Relaxed structures: I4/mcm Mo5Ge3(110) on Pnma SrH2(100)

3 cells of Mo5Ge3(110) on 4 of SrH2(100), with [1-1-3] along [021]; the film is strained by +4.8% and +3.1% in the plane and −2.6% along its normal. The learned potential PET-MAD placed the film on the substrate, for up to three pairs of terminations. DFT then relaxed up to 6 Å on each side of the interface, with the rest of the substrate held and the rest of the film rigid, and the same atoms of each slab alone.

The strained slab of I4/mcm Mo5Ge3(110) alone (36 Ge and 60 Mo atoms), relaxed in r2SCAN+rVV10:
96
Lattice="7.6627 7.2865 0 -7.6627 7.2865 0 0 0 25.6" pbc="T T F"
Ge -4.164 6.137 6.6
Ge -1.61 6.133 6.598
Ge 0.945 6.137 6.6
Ge 3.498 6.133 6.598
Ge 6.053 6.137 6.6
Ge 0.944 13.419 6.598
Ge 2.218 2.492 7.303
Ge -0.336 9.778 7.303
Ge 4.773 9.778 7.303
Mo -0.336 1.185 7.545
Mo -0.337 3.797 7.546
Mo -2.89 8.472 7.545
Mo 2.218 8.472 7.545
Mo -2.891 11.084 7.546
Mo 2.218 11.084 7.546
Mo -2.889 4.88 8.563
Mo 2.219 4.88 8.563
Mo -5.445 7.389 8.562
Mo -0.337 7.389 8.562
Mo 4.772 7.389 8.562
Mo -0.335 12.167 8.563
Mo -1.632 2.491 9.786
Mo 0.96 2.492 9.786
Ge -0.336 4.938 9.816
Ge 4.772 4.938 9.816
Ge -2.89 7.331 9.816
Ge 2.218 7.331 9.816
Ge 7.327 7.331 9.816
Mo -4.186 9.778 9.786
Mo -1.594 9.779 9.786
Mo 0.922 9.778 9.786
Mo 3.514 9.779 9.786
Ge 2.218 12.225 9.816
Mo -2.891 5.012 11.125
Mo 2.218 5.012 11.125
Mo -5.444 7.257 11.125
Mo -0.335 7.257 11.125
Mo 4.773 7.257 11.125
Mo -0.337 12.299 11.125
Ge 2.219 2.491 12.092
Ge -0.335 9.778 12.092
Ge 4.773 9.778 12.092
Mo -0.336 1.079 12.162
Mo -0.335 3.903 12.163
Mo -2.89 8.366 12.162
Mo 2.218 8.366 12.162
Mo -2.889 11.19 12.163
Mo 2.219 11.19 12.163
Ge -4.168 6.135 13.193
Ge -1.613 6.135 13.192
Ge 0.94 6.135 13.193
Ge 3.495 6.135 13.192
Ge 6.049 6.135 13.193
Ge 0.941 13.421 13.192
Mo -2.889 3.9 14.242
Mo 2.22 3.9 14.242
Mo -5.445 8.368 14.242
Mo -0.337 8.368 14.242
Mo 4.772 8.368 14.242
Mo -0.335 11.187 14.242
Ge -0.339 2.491 14.256
Ge -2.893 9.777 14.256
Ge 2.215 9.777 14.256
Mo -0.334 4.923 15.255
Mo 4.775 4.923 15.255
Mo -2.894 7.345 15.256
Mo 2.214 7.345 15.256
Mo 7.323 7.345 15.256
Mo 2.22 12.209 15.255
Mo -1.617 2.492 16.553
Mo 0.938 2.493 16.552
Ge -2.892 5.036 16.601
Ge 2.217 5.036 16.601
Ge -5.451 7.235 16.597
Ge -0.342 7.235 16.597
Ge 4.766 7.235 16.597
Mo -4.171 9.778 16.553
Mo -1.617 9.779 16.552
Mo 0.938 9.778 16.553
Mo 3.492 9.779 16.552
Ge -0.337 12.322 16.601
Mo -0.334 4.8 17.761
Mo 4.775 4.8 17.761
Mo -2.892 7.472 17.767
Mo 2.216 7.472 17.767
Mo 7.325 7.472 17.767
Mo 2.221 12.086 17.761
Mo -2.884 3.647 18.701
Mo 2.224 3.647 18.701
Mo -5.443 8.608 18.701
Mo -0.335 8.608 18.701
Mo 4.774 8.608 18.701
Mo -0.33 10.934 18.701
Ge -0.329 2.488 18.989
Ge -2.883 9.775 18.989
Ge 2.225 9.775 18.989
